Relaxed surfaces of AsS2 (P21)

Miller indices refer to the conventional cell with roughly a = 7.3 Å, b = 10.3 Å, c = 8.1 Å, beta = 106.5°. A slab's termination, or an adsorbate's site, needn't be the most stable one. Unless it was free, the lattice is the bulk crystal's, which may come from another functional.

A (010) slab (16 As and 32 S atoms), relaxed in r2SCAN+rVV10 with the first 24 atoms held:
48
Lattice="7.154 0 0 -2.2051 7.6087 0 0 0 31.1454" pbc="T T F"
As 0.447 1.188 11.943
S 1.321 3.317 11.97
As 5.524 4.749 12.036
S 3.506 5.939 12.028
S 0.122 7.444 11.981
S 4.707 2.593 12.294
S 2.66 5.739 13.883
As 1.868 3.564 14.131
S 0.134 0.85 14.16
S 3.874 2.39 14.152
S -1.09 5.017 14.189
As -0.153 7.133 14.198
As 4.502 6.42 16.947
S 4.827 0.165 16.985
S 1.442 1.669 17.032
As -0.575 2.86 17.039
S 3.627 4.292 16.974
S 0.242 5.016 17.297
S 2.289 1.87 18.886
As 3.081 4.045 19.134
As 5.102 0.476 19.202
S 6.039 2.591 19.192
S 1.075 5.218 19.156
S 4.815 6.759 19.163
S 3.589 4.328 6.936
As 4.503 6.43 6.949
S 4.824 0.179 6.984
S 1.398 1.712 7.006
As -0.578 2.914 7.058
S 0.212 5.059 7.337
S 2.273 1.885 8.846
As 3.081 4.052 9.098
As 5.089 0.49 9.193
S 6.011 2.612 9.194
S 1.078 5.234 9.18
S 4.815 6.779 9.151
As 0.383 1.17 21.979
S 1.265 3.302 21.978
S 3.482 5.925 22.007
S 0.079 7.442 21.996
As 5.512 4.755 22.07
S 4.69 2.597 22.322
S 2.608 5.732 23.846
As 1.83 3.575 24.119
S 0.109 0.864 24.189
S 3.82 2.404 24.163
S -1.141 5.027 24.225
As -0.202 7.125 24.203

A (10-1) slab (16 As and 32 S atoms), relaxed in r2SCAN+rVV10:
48
Lattice="9.0766 0 0 0 10.0069 0 0 0 24.9413" pbc="T T F"
S 4.421 5.207 6.969
S 1.613 7.034 7.025
As 2.209 4.933 7.457
S 8.004 4.856 7.487
As 8.453 7.067 7.518
S 5.027 7.064 7.57
S 6.262 1.801 8.494
S 3.482 9.948 8.627
As 4.042 2.069 9.021
S 0.79 2.101 9.115
S 6.888 9.972 9.142
As 1.267 9.893 9.175
As 7.885 4.857 9.787
S 2.236 4.951 9.792
S 8.368 7.084 9.822
As 5.126 7.064 9.871
S 5.634 4.909 10.231
S 2.855 6.809 10.38
S 4.105 2.093 11.344
As 0.722 2.125 11.437
S 1.155 9.907 11.474
As 6.98 9.975 11.465
S 7.516 2.114 11.796
S 4.717 0.238 11.943
S 8.261 5.242 12.998
S 5.461 7.117 13.146
S 2.745 4.903 13.467
As 5.997 4.972 13.476
As 3.179 7.128 13.504
S 8.872 7.097 13.598
S 1.045 1.806 14.561
S 7.343 9.913 14.71
S 4.609 2.081 15.12
As 7.852 2.06 15.071
S 1.665 9.955 15.15
As 5.092 9.861 15.154
As 2.633 4.889 15.766
S 6.089 4.969 15.8
S 3.111 7.105 15.826
As 8.935 7.072 15.92
S 0.419 4.944 16.314
S 6.715 6.804 16.447
As 4.524 2.064 17.423
S 7.95 2.061 17.371
As 1.692 9.937 17.485
S 4.973 9.86 17.455
S 2.288 2.03 17.916
S 8.556 0.203 17.973

A (21-2) slab (32 As and 64 S atoms), relaxed in r2SCAN+rVV10 with the first 29 atoms held:
96
Lattice="9.0766 0 0 -3.9006 20.8931 0 0 0 26.2796" pbc="T T F"
S 4.96 7.335 10.909
S 0.786 2.093 11.001
As 4.006 2.072 10.967
As 7.836 4.583 12.399
S 2.186 4.657 12.448
S 4.336 15.31 12.685
S -2.77 20.212 12.667
As 3.092 20.264 12.683
S 5.576 4.486 12.816
S 3.501 9.681 12.91
As 5.071 6.649 13.127
S -0.786 6.684 13.11
S -1.13 14.869 13.066
As 2.084 14.922 13.08
S 4.116 1.426 13.198
As 0.72 1.461 13.245
S 0.84 20.37 13.227
As 1.24 9.533 13.312
S 6.891 9.621 13.312
S 6.261 11.57 13.269
S 1.564 17.072 13.405
S 7.512 1.346 13.595
S 2.815 6.261 13.555
As 4.006 11.658 13.84
S 4.96 16.921 13.781
As -0.72 16.976 13.761
S 0.786 11.679 13.873
As -1.24 14.169 15.271
S 2.186 14.243 15.32
S 0.497 17.002 6.949
S -0.426 11.375 7.114
S 4.073 16.514 7.334
As -1.711 16.591 7.337
S 2.372 13.194 7.47
S -2.314 18.726 7.529
As 6.433 11.229 7.601
S 2.99 11.253 7.627
As 0.156 13.321 8.038
As 4.527 18.618 8.011
S 5.955 13.369 8.135
S 1.099 18.608 8.061
As 3.958 15.843 9.535
S -1.683 15.93 9.574
S 4.347 5.733 9.798
S 6.337 10.626 9.826
As 3.081 10.663 9.851
S 3.469 0.144 9.97
S 1.707 15.771 9.969
As 2.144 5.316 10.214
S 7.941 5.258 10.201
S 4.446 17.961 10.219
S 0.214 12.752 10.296
As 1.206 17.938 10.263
S 6.228 1.979 10.366
S 1.538 7.457 10.407
S 0.824 10.805 10.398
As 5.894 12.769 10.388
S 6.871 0.039 10.453
As -2.651 20.835 10.451
S 3.618 12.644 10.744
S -1.066 17.542 10.673
As -0.704 7.36 10.897
S 1.137 8.898 15.529
As 6.953 8.942 15.546
S 8.225 4.047 15.584
S 5.612 14.082 15.786
S 3.481 19.293 15.753
S 2.744 3.573 15.989
As 5.962 3.645 15.982
As 5.042 16.237 16.003
S -0.772 16.274 15.974
S 1.078 0.276 16.139
S 4.734 9.06 16.106
As 0.684 11.036 16.093
S 4.123 11.011 16.054
As 1.228 19.113 16.157
S -2.201 19.219 16.168
S 5.444 5.794 16.297
S -1.551 10.852 16.548
S 2.828 15.82 16.454
As 3.172 5.698 16.648
As 7.883 0.373 16.699
S -0.22 5.635 16.707
S 4.644 0.367 16.751
As 2.66 2.933 18.203
S 6.094 2.952 18.197
As -2.174 18.536 18.399
S 1.114 18.464 18.366
S 0.438 2.816 18.726
As -0.159 4.955 18.915
S 3.095 5.043 18.867
S 4.693 18.66 18.948
S 4.089 20.613 18.904
As 0.662 20.595 18.956
S 6.72 4.526 19.341
S -1.575 20.424 19.415

A (11-1) slab (24 As and 48 S atoms), relaxed in r2SCAN+rVV10 with the first 30 atoms held:
72
Lattice="9.0766 0 0 -3.9006 11.6664 0 0 0 29.0957" pbc="T T F"
S -0.786 5.895 11.54
As 5.071 5.856 11.548
S 2.815 5.375 11.868
S 3.501 8.849 12.084
As 1.24 8.606 12.437
S -2.186 8.692 12.459
S -2.815 10.591 12.897
S -0.84 2.693 13.252
S 2.77 2.173 13.513
As 5.984 2.22 13.54
S 0.786 10.548 13.51
As 4.006 10.536 13.472
S 5.465 4.224 14.384
S 1.13 7.449 14.441
As -2.084 7.495 14.47
S -0.215 3.985 14.711
As 3.181 4.043 14.705
S 4.74 7.465 15.023
As 2.66 0.951 15.478
S 6.087 1.01 15.543
As 0.72 9.383 15.529
S 4.116 9.361 15.475
S -1.564 9.185 15.84
S 0.4 0.754 15.858
As -0.105 2.774 16.692
S 3.115 2.812 16.684
S 6.716 2.292 17.012
S -1.675 5.766 17.228
As 5.141 5.523 17.581
S 1.715 5.609 17.603
S 3.46 0.292 6.88
As 1.244 0.024 7.321
S 6.883 0.044 7.348
S 6.26 1.96 7.689
S 4.338 5.777 8.103
As 4.043 1.936 8.273
S 0.765 1.955 8.386
S -1.148 5.197 8.38
As 2.134 5.271 8.401
S 1.522 7.301 9.099
S -2.747 10.537 9.318
As 3.068 10.571 9.348
As -0.718 7.075 9.553
S 4.951 7.055 9.577
S 0.814 10.566 9.904
S 4.106 0.807 10.308
As 0.709 0.797 10.412
As -1.257 4.003 10.351
S 2.179 4.09 10.405
S 7.508 0.589 10.721
S 5.565 3.826 10.731
S 1.095 7.505 18.062
S -0.842 11.285 18.437
As -1.169 7.447 18.63
S 4.656 7.459 18.674
S 2.75 10.744 18.707
As -3.104 10.807 18.726
S 0.281 1.151 19.55
As 1.779 4.39 19.599
S 5.035 4.354 19.566
S 3.689 0.892 19.907
As 7.083 0.977 19.864
S -0.441 4.367 20.173
S -1.058 6.268 20.607
As 4.576 6.282 20.654
S -2.973 9.596 20.706
As 2.67 9.584 20.698
S 2.345 5.985 21.051
S 0.45 9.336 21.184
As -0.149 11.365 21.884
S 3.104 11.468 21.857
S -2.346 10.845 22.197

A (12-1) slab (24 As and 48 S atoms), relaxed in r2SCAN+rVV10 with the first 30 atoms held:
72
Lattice="9.0766 0 0 1.2753 15.6205 0 0 0 26.1454" pbc="T T F"
S 9.512 9.891 10.782
S 4.046 9.313 10.857
As 7.26 9.349 10.898
S 9.292 4.439 11.235
As 5.896 4.442 11.293
S 3.612 4.153 11.522
S 3.501 0.467 11.707
As 1.24 0.122 11.96
S 6.891 0.196 12.009
As 3.936 7.513 12.31
S 7.362 7.547 12.392
S 6.74 10.964 12.355
S 1.675 7.201 12.604
S 1.06 10.63 12.586
As 4.456 10.687 12.598
S 6.261 1.845 13.048
S 2.406 13.99 13.471
As 8.268 14.024 13.514
S 0.786 1.602 13.612
As 4.006 1.603 13.573
S 6.016 13.813 14.026
As 1.17 8.834 14.057
S 4.39 8.873 14.062
S 7.991 8.274 14.2
S 4.336 5.286 14.624
As 2.084 4.744 14.74
S 7.946 4.709 14.699
As 1.995 15.457 15.135
S 5.391 15.455 15.077
S 8.788 15.168 15.363
S 5.615 14.584 6.923
S 9.202 13.859 6.996
As 3.421 13.991 7.012
S 8.652 5.128 7.825
As 6.433 4.741 8.127
S 2.985 4.734 8.169
S 1.498 0.04 8.344
As 9.093 12.076 8.47
S 3.443 12.202 8.467
S 6.836 11.792 8.719
As 9.623 15.251 8.715
S 6.229 15.234 8.759
S 2.364 6.422 9.14
S 6.333 2.987 9.621
As 3.084 2.997 9.682
As 9.229 6.197 9.699
S 5.947 6.21 9.77
S 0.828 2.79 10.202
As 6.326 13.412 10.181
S 9.591 13.464 10.19
S 4.057 12.888 10.29
S 8.687 11.507 15.536
S 3.019 11.178 15.848
As 6.426 11.154 15.788
S 2.216 2.945 16.214
As 7.866 2.952 16.195
S 1.576 6.364 16.193
S 4.975 6.004 16.43
As 8.379 6.11 16.427
S 5.647 2.546 16.58
S 2.39 12.82 16.891
S 6.347 9.357 17.246
As 3.106 9.378 17.338
As 9.223 12.589 17.416
S 5.987 12.581 17.49
As 5.042 4.232 17.907
S 8.295 4.338 17.918
S 0.886 9.166 17.88
S 2.847 3.63 18.034
As 5.907 10.788 18.932
S 9.333 10.831 18.888
S 3.681 10.396 19.232
